Relaxed structures: NiC4N6

In NiC4N6, one C atom in 16 was replaced by B or Ga. All runs used one cell of 44 atoms, in which the atoms and the lattice relaxed.

NiC4N6 (P42/mnm), spin-polarized, relaxed in HSE06:
{"group": "P4_2/mnm", "cell": {"a": 6.824, "c": 7.228}, "sites": [["C", "8j", 0.2032, 0.7968, 0.3457], ["N", "4f", 0.2267, 0.2267, 0], ["N", "8j", 0.1459, 0.8541, 0.2054], ["Ni", "2a", 0, 0, 0]]}

B substituting for C in NiC4N6 (P42/mnm), 1 in 16, spin-polarized, relaxed in r2SCAN:
44
Lattice="-6.6438 6.6438 0 -6.651 -6.651 -0.0158 6.6558 0.012 7.315" pbc="T T T"
N -5.134 1.51 0.015
B -4.682 -4.682 1.146
C -8.64 -1.996 1.11
C -1.976 -1.976 1.121
C -4.669 1.974 1.142
N -5.675 -0.999 1.465
N -7.643 0.969 1.465
N -0.979 0.986 1.469
N -5.658 5.665 1.469
N -2.317 -2.317 2.177
N -4.304 2.34 2.18
N -2.338 4.306 2.176
N -4.293 -4.293 2.318
C -5.304 -1.331 2.514
C -7.975 1.34 2.514
C -1.329 1.339 2.518
C -5.305 5.315 2.518
N -1.768 -4.823 3.644
Ni -3.326 -3.326 3.635
N -4.823 -1.768 3.644
N -1.788 1.8 3.648
N -4.844 4.856 3.648
Ni -3.322 3.322 3.651
C -1.324 -5.299 4.772
C -5.299 -1.324 4.772
C 1.341 -1.325 4.777
C -1.325 1.341 4.777
N -2.326 -2.326 5.111
N -4.323 2.32 5.081
N -2.346 4.298 5.136
N -4.276 -4.276 5.166
N -0.987 -5.663 5.821
N -5.663 -0.987 5.821
N 0.99 -0.974 5.827
N -0.974 0.99 5.827
C -4.682 1.962 6.129
C -1.98 -1.98 6.164
C 1.999 1.999 6.212
C -1.984 4.66 6.178
N -1.523 -1.523 7.296
Ni -6.633 0.011 7.287
Ni 0.004 0.004 7.305
N -5.124 1.52 7.26
N -1.513 5.131 7.299

B substituting for C in NiC4N6 (P42/mnm), 1 in 16, spin-polarized, relaxed in PBEsol:
44
Lattice="-6.6055 6.6055 0 -6.6093 -6.6093 -0.0237 6.6202 0.0147 7.2618" pbc="T T T"
N -5.11 1.495 0.013
B -4.655 -4.655 1.15
C -8.586 -1.981 1.112
C -1.957 -1.957 1.122
C -4.647 1.959 1.142
N -5.656 -0.979 1.43
N -7.584 0.95 1.43
N -0.957 0.97 1.438
N -5.635 5.648 1.438
N -2.304 -2.304 2.183
N -4.27 2.336 2.182
N -2.343 4.263 2.184
N -4.234 -4.234 2.29
C -5.264 -1.326 2.475
C -7.931 1.342 2.475
C -1.321 1.338 2.487
C -5.268 5.285 2.487
N -1.753 -4.778 3.609
Ni -3.301 -3.301 3.598
N -4.778 -1.753 3.609
N -1.782 1.796 3.619
Ni -3.307 3.298 3.63
N -4.809 4.824 3.619
C -1.312 -5.257 4.738
C -5.257 -1.312 4.738
C 1.338 -1.317 4.751
C -1.317 1.338 4.751
N -4.28 2.326 5.031
N -4.241 -4.241 5.095
N -2.325 -2.325 5.059
N -2.343 4.262 5.078
N -0.963 -5.639 5.786
N -5.639 -0.963 5.786
N 0.972 -0.952 5.799
N -0.952 0.972 5.799
C -1.962 -1.962 6.11
C -4.659 1.946 6.076
C -1.968 4.637 6.121
C 1.983 1.983 6.152
N -1.504 -1.504 7.243
Ni -6.573 0.032 7.222
Ni 0.007 0.007 7.249
N -5.11 1.496 7.2
N -1.496 5.11 7.241

B substituting for C in NiC4N6 (P42/mnm), 1 in 16, spin-polarized, relaxed in r2SCAN+rVV10:
44
Lattice="-6.5228 6.5228 0 -6.53 -6.53 -0.024 6.5391 0.0163 7.3675" pbc="T T T"
N -5.031 1.492 0.02
C -8.493 -1.97 1.101
C -1.953 -1.953 1.117
B -4.591 -4.591 1.159
C -4.581 1.942 1.155
N -5.566 -0.999 1.462
N -7.522 0.957 1.462
N -0.976 0.977 1.467
N -5.546 5.547 1.467
N -2.273 -2.273 2.187
N -4.241 2.282 2.212
N -2.287 4.235 2.192
N -4.243 -4.243 2.357
C -5.215 -1.301 2.527
C -7.824 1.308 2.527
C -1.296 1.307 2.534
C -5.216 5.226 2.534
N -1.719 -4.74 3.665
Ni -3.265 -3.265 3.655
N -4.74 -1.719 3.665
N -1.74 1.759 3.671
Ni -3.258 3.264 3.674
N -4.763 4.783 3.671
C -1.286 -5.203 4.8
C -5.203 -1.286 4.8
C 1.315 -1.287 4.808
C -1.287 1.315 4.808
N -2.261 -2.261 5.121
N -4.25 2.273 5.107
N -4.199 -4.199 5.195
N -2.284 4.239 5.152
N -0.972 -5.539 5.867
N -5.539 -0.972 5.867
N 0.993 -0.96 5.876
N -0.96 0.993 5.876
C -1.943 -1.943 6.192
C -4.582 1.94 6.173
C -1.949 4.574 6.213
C 1.976 1.976 6.265
N -1.502 -1.502 7.334
Ni -6.507 0.016 7.332
N -5.01 1.513 7.312
N -1.492 5.03 7.344
Ni 0.007 0.007 7.353

B substituting for C in NiC4N6 (P42/mnm), 1 in 16, spin-polarized, relaxed in HSE06:
44
Lattice="-6.8126 6.8126 0 -6.8286 -6.8286 -0.0173 6.8302 0.0175 7.2613" pbc="T T T"
N -5.275 1.537 0.017
B -4.834 -4.834 1.125
C -8.844 -2.031 1.097
C -2.026 -2.026 1.108
C -4.796 2.017 1.132
N -5.827 -1.006 1.479
N -7.819 0.985 1.479
N -0.994 0.992 1.484
N -5.821 5.818 1.484
N -2.404 -2.404 2.132
N -4.395 2.418 2.138
N -2.403 4.41 2.131
N -4.41 -4.41 2.279
C -5.431 -1.38 2.498
C -8.193 1.382 2.498
C -1.376 1.381 2.502
C -5.431 5.436 2.502
N -1.845 -4.945 3.616
Ni -3.407 -3.407 3.623
N -4.945 -1.845 3.616
N -1.847 1.863 3.62
Ni -3.4 3.413 3.618
N -4.949 4.966 3.62
C -1.383 -5.435 4.732
C -5.435 -1.383 4.732
C 1.393 -1.365 4.738
C -1.365 1.393 4.738
N -2.392 -2.392 5.102
N -4.418 2.395 5.069
N -2.416 4.397 5.121
N -4.369 -4.369 5.16
N -1.009 -5.831 5.75
N -5.831 -1.009 5.75
N 1.011 -0.977 5.757
N -0.977 1.011 5.757
C -2.008 -2.008 6.122
C -4.813 2 6.082
C -2.023 4.79 6.134
C 2.048 2.048 6.174
N -1.535 -1.535 7.243
N -5.277 1.536 7.201
N -1.54 5.273 7.245
Ni 0.007 6.82 7.247
Ni 0.014 0.014 7.25

Ga substituting for C in NiC4N6 (P42/mnm), 1 in 16, spin-polarized, relaxed in r2SCAN:
44
Lattice="-6.7988 6.7988 0 -6.4793 -6.4793 -0.0167 6.6461 -0.1527 7.3854" pbc="T T T"
N -5.145 1.654 0.038
N -1.66 -1.66 0.156
C -8.589 -1.79 0.975
C -2.212 -2.212 1.197
C -4.697 2.101 1.18
Ga -4.833 -4.833 1.375
N -5.706 -0.894 1.393
N -7.693 1.092 1.393
N -0.664 1.241 1.546
N -5.557 6.135 1.546
N -8.867 -2.068 2.07
N -2.654 -2.654 2.178
N -4.311 2.488 2.202
C -5.394 -1.005 2.514
C -7.804 1.405 2.514
C -1.15 1.547 2.57
C -5.252 5.649 2.57
N -4.468 -4.468 3.086
Ni -3.318 3.481 3.643
N -4.888 -1.173 3.682
N -7.972 1.91 3.682
N -1.705 1.95 3.66
N -4.849 5.094 3.66
Ni -3.325 -3.325 3.785
C -1.093 -5.469 4.823
C 1.444 -1.288 4.797
C -5.469 -1.093 4.823
C -1.288 1.444 4.797
N -2.212 -2.212 4.959
N -4.321 2.478 4.983
N -2.404 4.395 5.219
N -3.991 -3.991 5.385
N 1.04 -0.948 5.828
N -0.948 1.04 5.828
N -1.081 -5.858 5.925
N -5.858 -1.081 5.925
C -4.752 2.047 5.985
C -1.928 -1.928 6.053
C -2.173 4.626 6.333
C 2.035 2.035 6.362
N -5.262 1.536 7.021
N -1.512 -1.512 7.209
Ni 0.008 0.008 7.314
Ni -0.218 6.581 7.303

Ga substituting for C in NiC4N6 (P42/mnm), 1 in 16, spin-polarized, relaxed in PBEsol:
44
Lattice="-6.7736 6.7736 0 -6.4623 -6.4623 0.0055 6.6124 -0.1612 7.327" pbc="T T T"
N -5.135 1.638 0.041
N -1.676 -1.676 0.175
C -8.543 -1.769 1.006
C -2.232 -2.232 1.211
C -4.681 2.093 1.181
Ga -4.817 -4.817 1.379
N -5.7 -0.868 1.364
N -7.641 1.074 1.364
N -0.639 1.24 1.518
N -5.533 6.135 1.518
N -8.836 -2.062 2.102
N -2.682 -2.682 2.196
N -4.269 2.505 2.191
C -5.408 -0.993 2.498
C -7.766 1.366 2.498
C -1.147 1.552 2.54
C -5.221 5.626 2.54
N -4.468 -4.468 3.101
N -1.714 1.948 3.63
Ni -3.295 3.478 3.608
N -4.825 5.059 3.63
N -4.934 -1.179 3.676
N -7.953 1.839 3.676
Ni -3.324 -3.324 3.785
C -1.089 -5.496 4.825
C 1.435 -1.301 4.769
C -5.496 -1.089 4.825
C -1.301 1.435 4.769
N -2.239 -2.239 4.936
N -4.288 2.485 4.925
N -2.408 4.366 5.16
N -3.989 -3.989 5.348
N 1.007 -0.945 5.795
N -0.945 1.007 5.795
N -1.07 -5.878 5.939
N -5.878 -1.07 5.939
C -4.737 2.037 5.921
C -1.93 -1.93 6.025
C 2.011 2.011 6.303
C -2.177 4.596 6.284
N -5.251 1.523 6.957
N -1.505 -1.505 7.175
Ni 0.001 0.001 7.249
Ni -0.205 6.569 7.273

Ga substituting for C in NiC4N6 (P42/mnm), 1 in 16, spin-polarized, relaxed in r2SCAN+rVV10:
44
Lattice="-6.5805 6.5805 0 -6.3395 -6.3395 -0.0534 6.4877 -0.0928 7.4567" pbc="T T T"
N -4.994 1.587 0.041
N -1.638 -1.638 0.117
C -8.392 -1.811 0.935
C -2.17 -2.17 1.174
C -4.565 2.016 1.195
Ga -4.619 -4.619 1.37
N -5.542 -0.966 1.383
N -7.546 1.039 1.383
N -0.779 1.123 1.519
N -5.458 5.801 1.519
N -8.644 -2.063 2.043
N -2.587 -2.587 2.178
N -4.215 2.365 2.243
C -5.228 -0.969 2.512
C -7.549 1.352 2.512
C -1.171 1.435 2.577
C -5.145 5.41 2.577
N -4.381 -4.381 3.114
N -4.705 -0.997 3.681
N -7.577 1.876 3.681
N -1.654 1.875 3.69
Ni -3.213 3.367 3.667
N -4.706 4.927 3.69
Ni -3.236 -3.236 3.804
C -1.008 -5.268 4.833
C 1.407 -1.229 4.835
C -5.268 -1.008 4.833
C -1.229 1.407 4.835
N -2.12 -2.12 4.955
N -4.207 2.374 5.021
N -2.294 4.287 5.239
N -3.889 -3.889 5.397
N -1.051 -5.625 5.946
N -5.625 -1.051 5.946
N 1.056 -0.909 5.892
N -0.909 1.056 5.892
C -1.871 -1.871 6.068
C -4.589 1.992 6.059
C 2.02 2.02 6.431
C -2.084 4.497 6.362
N -5.064 1.517 7.132
N -1.481 -1.481 7.237
Ni 0.018 0.018 7.374
Ni -0.163 6.417 7.41

Ga substituting for C in NiC4N6 (P42/mnm), 1 in 16, spin-polarized, relaxed in HSE06:
44
Lattice="-6.9983 6.9983 0 -6.7092 -6.7092 -0.0398 6.8742 -0.124 7.3606" pbc="T T T"
N -1.621 -1.621 0.082
N -5.305 1.693 0.066
C -8.837 -1.839 0.99
C -2.151 -2.151 1.152
C -4.842 2.156 1.197
Ga -5.114 -5.114 1.342
N -5.881 -0.876 1.42
N -7.874 1.117 1.42
N -0.637 1.292 1.58
N -5.706 6.361 1.58
N -9.177 -2.179 2.043
N -2.585 -2.585 2.13
N -4.425 2.574 2.188
C -5.542 -1.201 2.48
C -8.199 1.456 2.48
C -1.157 1.609 2.579
C -5.389 5.841 2.579
N -4.578 -4.578 2.954
N -1.621 -5.085 3.613
N -5.085 -1.621 3.613
Ni -3.419 3.579 3.646
N -1.738 2.002 3.655
N -4.996 5.26 3.655
Ni -3.375 -3.375 3.752
C -1.306 -5.631 4.738
C -5.631 -1.306 4.738
C 1.491 -1.308 4.787
C -1.308 1.491 4.787
N -2.273 -2.273 5.018
N -4.414 2.584 5.022
N -2.467 4.531 5.201
N -4.119 -4.119 5.398
N -1.096 -6.048 5.798
N -6.048 -1.096 5.798
N 1.074 -0.938 5.795
N -0.938 1.074 5.795
C -4.911 2.087 5.956
C -1.941 -1.941 6.075
C -2.16 4.838 6.271
C 2.116 2.116 6.372
N -5.472 1.526 6.94
Ni -6.906 0.092 7.146
N -1.503 -1.503 7.222
Ni 0.046 0.046 7.304
